Relaxed surfaces of TlIn3Ag4S8 (P-4m2)

Miller indices refer to the conventional cell with roughly a = 8.0 Å, c = 6.1 Å. A slab's termination, or an adsorbate's site, needn't be the most stable one. Unless it was free, the lattice is the bulk crystal's, which may come from another functional.

A (001) slab (8 Ag, 6 In, 16 S and 2 Tl atoms), relaxed in r2SCAN+rVV10:
32
Lattice="8.0475 0 0 0 8.0475 0 0 0 26.4734" pbc="T T F"
Ag 6.033 2.035 8.413
Ag 2.015 6.012 8.413
S 0.309 2.061 8.672
S 7.738 5.986 8.672
S 3.717 2.002 8.751
S 4.331 6.046 8.751
Tl 0 0 10.213
In 4.024 0 10.243
In 0 4.024 10.197
In 4.024 4.024 10.213
S 6.04 3.9 11.677
S 2.008 4.148 11.677
S 5.996 0.11 11.751
S 2.051 7.937 11.751
Ag 2.036 2.043 13.016
Ag 6.011 6.005 13.016
Ag 6.005 2.036 13.458
Ag 2.043 6.011 13.458
S 0.11 2.051 14.722
S 7.937 5.996 14.722
S 3.9 2.008 14.797
S 4.148 6.04 14.797
In 0 4.024 16.23
Tl 0 0 16.26
In 4.024 0 16.276
In 4.024 4.024 16.26
S 6.046 3.717 17.722
S 2.002 4.331 17.722
S 5.986 0.309 17.801
S 2.061 7.738 17.801
Ag 2.035 2.015 18.061
Ag 6.012 6.033 18.061

A (001) slab (8 Ag, 6 In, 16 S and 2 Tl atoms), relaxed in r2SCAN+rVV10 with the first 16 atoms held:
32
Lattice="8.0475 0 0 0 8.0475 0 0 0 24.9753" pbc="T T F"
S 2.054 0 10.24
S 5.993 0 10.24
S 2.007 4.024 10.166
S 6.04 4.024 10.166
Ag 2.039 2.039 11.739
Ag 6.008 2.039 11.739
Ag 2.039 6.008 11.739
Ag 6.008 6.008 11.739
S 0 2.054 13.237
S 0 5.993 13.237
S 4.024 2.007 13.311
S 4.024 6.04 13.311
In 0 4.024 14.737
Tl 0 0 14.757
In 4.024 0 14.777
In 4.024 4.024 14.757
S 0 2.058 7.199
S 0 5.989 7.199
S 4.024 1.999 7.259
S 4.024 6.048 7.259
Tl 0 0 8.599
In 0 4.024 8.637
In 4.024 4.024 8.619
In 4.024 0 8.666
S 2.001 4.024 16.278
S 6.046 4.024 16.278
S 2.102 0 16.426
S 5.946 0 16.426
Ag 2.647 2.059 17.552
Ag 5.4 2.059 17.552
Ag 2.647 5.988 17.552
Ag 5.4 5.988 17.552
